Relaxed structures: Pm-3m Ti3AlC(100) on P63/mmc Ru(10-10)

2 cells of Ti3AlC(100) on 3 of Ru(10-10), with [010] along [0001]; the film is strained by +2.5% and −2.7% in the plane and +0.3% along its normal. The learned potential PET-MAD placed the film on the substrate, for up to three pairs of terminations. DFT then relaxed up to 6 Å on each side of the interface, with the rest of the substrate held and the rest of the film rigid, and the same atoms of each slab alone.

The interface (6 Al, 6 C, 30 Ru and 18 Ti atoms), relaxed in r2SCAN+rVV10:
60
Lattice="0 4.2669 0 -8.0975 0 0 0 0 35.84" pbc="T T F"
Ru -8.097 3.196 6.809
Ru -5.397 3.196 6.809
Ru -2.698 3.196 6.809
Ru -6.746 1.063 7.471
Ru -4.047 1.063 7.471
Ru -1.348 1.063 7.471
Ru -6.749 3.199 8.995
Ru -4.05 3.199 8.995
Ru -1.35 3.199 8.995
Ru -5.399 1.065 9.764
Ru -2.699 1.065 9.764
Ru 0 1.065 9.764
Ru -5.399 3.2 11.349
Ru -2.7 3.2 11.349
Ru -0.001 3.2 11.349
Ru -6.74 1.066 12.112
Ru -4.05 1.065 12.14
Ru -1.359 1.066 12.112
Ru -6.716 3.198 13.655
Ru -1.384 3.198 13.655
Ru -4.05 3.198 13.755
Ru -0.001 1.065 14.341
Ru -5.41 1.065 14.494
Ru -2.69 1.065 14.494
Ru -0.001 3.198 15.886
Ru -5.405 3.197 16.049
Ru -2.695 3.197 16.049
Ru -6.838 1.064 16.742
Ru -1.262 1.064 16.741
Ru -4.051 1.063 16.851
Ti -0.003 3.194 18.406
C -0.002 1.061 18.561
Ti -4.052 3.193 18.62
C -4.051 1.06 18.845
Ti -6.05 1.059 18.939
Ti -2.052 1.06 18.936
Ti -0.004 1.059 20.763
Al -6.097 3.192 20.84
Al -2.006 3.192 20.84
Ti -4.049 1.058 20.866
Ti -6.081 1.058 22.881
C -4.052 1.059 22.933
Ti -2.022 1.058 22.884
C -0.003 1.058 22.883
Ti -4.051 3.192 22.94
Ti -0.003 3.192 22.944
Ti -4.05 1.057 25.003
Ti -0.001 1.057 25.003
Al -6.077 3.194 24.993
Al -2.028 3.194 24.993
Ti -6.08 1.054 27.084
C -4.055 1.058 27.08
Ti -2.031 1.054 27.084
C -0.006 1.058 27.08
Ti -4.049 3.191 27.055
Ti -0.001 3.191 27.055
Al -6.076 3.193 29.019
Al -2.027 3.193 29.019
Ti -4.053 1.057 29.097
Ti -0.004 1.057 29.097

The strained slab of Pm-3m Ti3AlC(100) alone (6 Al, 6 C and 18 Ti atoms), relaxed in r2SCAN+rVV10:
30
Lattice="0 4.2669 0 -8.0975 0 0 0 0 24" pbc="T T F"
C -4.054 1.052 6.714
C -0.005 1.052 6.714
Ti -6.078 1.052 7.028
Ti -2.03 1.052 7.028
Ti -4.054 3.185 6.999
Ti -0.005 3.185 6.999
Al -6.079 3.186 8.946
Al -2.03 3.186 8.946
Ti -4.054 1.052 8.954
Ti -0.005 1.052 8.954
Ti -6.079 1.052 11.03
C -4.054 1.053 11.037
Ti -2.03 1.052 11.03
C -0.006 1.053 11.037
Ti -4.054 3.186 11.052
Ti -0.005 3.186 11.052
Ti -4.052 1.051 13.132
Ti -0.004 1.051 13.132
Al -6.079 3.188 13.122
Al -2.031 3.188 13.122
Ti -6.082 1.048 15.214
Ti -2.033 1.048 15.214
C -4.057 1.052 15.21
C -0.009 1.052 15.21
Ti -4.052 3.185 15.184
Ti -0.003 3.185 15.184
Al -6.078 3.187 17.149
Al -2.029 3.187 17.149
Ti -4.055 1.051 17.226
Ti -0.007 1.051 17.226

The interface (6 Al, 6 C, 30 Ru and 18 Ti atoms), relaxed in r2SCAN+rVV10:
60
Lattice="0 4.2669 0 -8.0975 0 0 0 0 35.84" pbc="T T F"
Ru -8.097 3.196 6.795
Ru -5.397 3.196 6.795
Ru -2.698 3.196 6.795
Ru -6.746 1.063 7.457
Ru -4.047 1.063 7.457
Ru -1.348 1.063 7.457
Ru -6.749 3.199 8.981
Ru -4.05 3.199 8.981
Ru -1.35 3.199 8.981
Ru -5.399 1.065 9.75
Ru -2.699 1.065 9.75
Ru 0 1.065 9.75
Ru -5.399 3.2 11.335
Ru -2.7 3.2 11.335
Ru -0.001 3.2 11.335
Ru -6.762 1.066 12.088
Ru -4.036 1.066 12.09
Ru -1.35 1.066 12.117
Ru -6.778 3.199 13.632
Ru -4.019 3.199 13.635
Ru -1.35 3.199 13.734
Ru -5.399 1.066 14.333
Ru -2.686 1.066 14.493
Ru -0.014 1.066 14.488
Ru -5.401 3.198 15.859
Ru -8.093 3.2 16.021
Ru -2.706 3.2 16.027
Ru -6.662 1.065 16.642
Ru -4.137 1.065 16.645
Ru -1.347 1.067 16.904
Ti -5.358 3.204 18.377
Ti -1.344 3.205 18.492
Al -7.53 1.073 18.841
Al -3.242 1.073 18.84
C -5.384 3.206 20.574
Ti -5.384 1.072 20.67
Ti -1.334 1.073 20.741
Ti -7.409 3.206 20.697
Ti -3.357 3.205 20.702
C -1.335 3.206 20.655
Ti -5.386 3.206 22.727
Al -7.397 1.073 22.763
Al -3.369 1.073 22.763
Ti -1.332 3.205 22.755
Ti -5.381 1.074 24.824
Ti -1.332 1.074 24.824
Ti -7.41 3.204 24.828
C -5.386 3.208 24.835
Ti -3.362 3.204 24.828
C -1.337 3.208 24.835
Al -7.407 1.075 26.926
Al -3.358 1.075 26.926
Ti -5.384 3.207 26.895
Ti -1.335 3.207 26.895
Ti -5.383 1.072 28.846
Ti -1.334 1.072 28.846
Ti -7.407 3.208 28.814
Ti -3.358 3.208 28.814
C -5.383 3.206 29.119
C -1.334 3.206 29.119

The strained slab of Pm-3m Ti3AlC(100) alone (6 Al, 6 C and 18 Ti atoms), relaxed in r2SCAN+rVV10:
30
Lattice="0 4.2669 0 -8.0975 0 0 0 0 24" pbc="T T F"
Ti -5.378 3.204 6.719
Ti -1.333 3.204 6.719
Al -7.404 1.071 6.821
Al -3.355 1.071 6.821
Ti -7.404 3.204 8.743
Ti -3.356 3.204 8.746
Ti -5.38 1.071 8.779
Ti -1.331 1.071 8.779
C -5.38 3.205 8.766
C -1.331 3.205 8.766
Ti -5.381 3.204 10.844
Ti -1.329 3.204 10.844
Al -7.404 1.071 10.861
Al -3.355 1.071 10.861
Ti -5.377 1.073 12.931
Ti -1.328 1.073 12.931
Ti -7.407 3.202 12.935
C -5.382 3.207 12.942
Ti -3.358 3.202 12.935
C -1.333 3.207 12.942
Al -7.403 1.074 15.033
Al -3.354 1.074 15.033
Ti -5.38 3.206 15.002
Ti -1.332 3.206 15.002
Ti -7.404 3.206 16.921
Ti -3.355 3.206 16.921
Ti -5.379 1.07 16.953
Ti -1.331 1.07 16.953
C -5.379 3.205 17.226
C -1.33 3.205 17.226
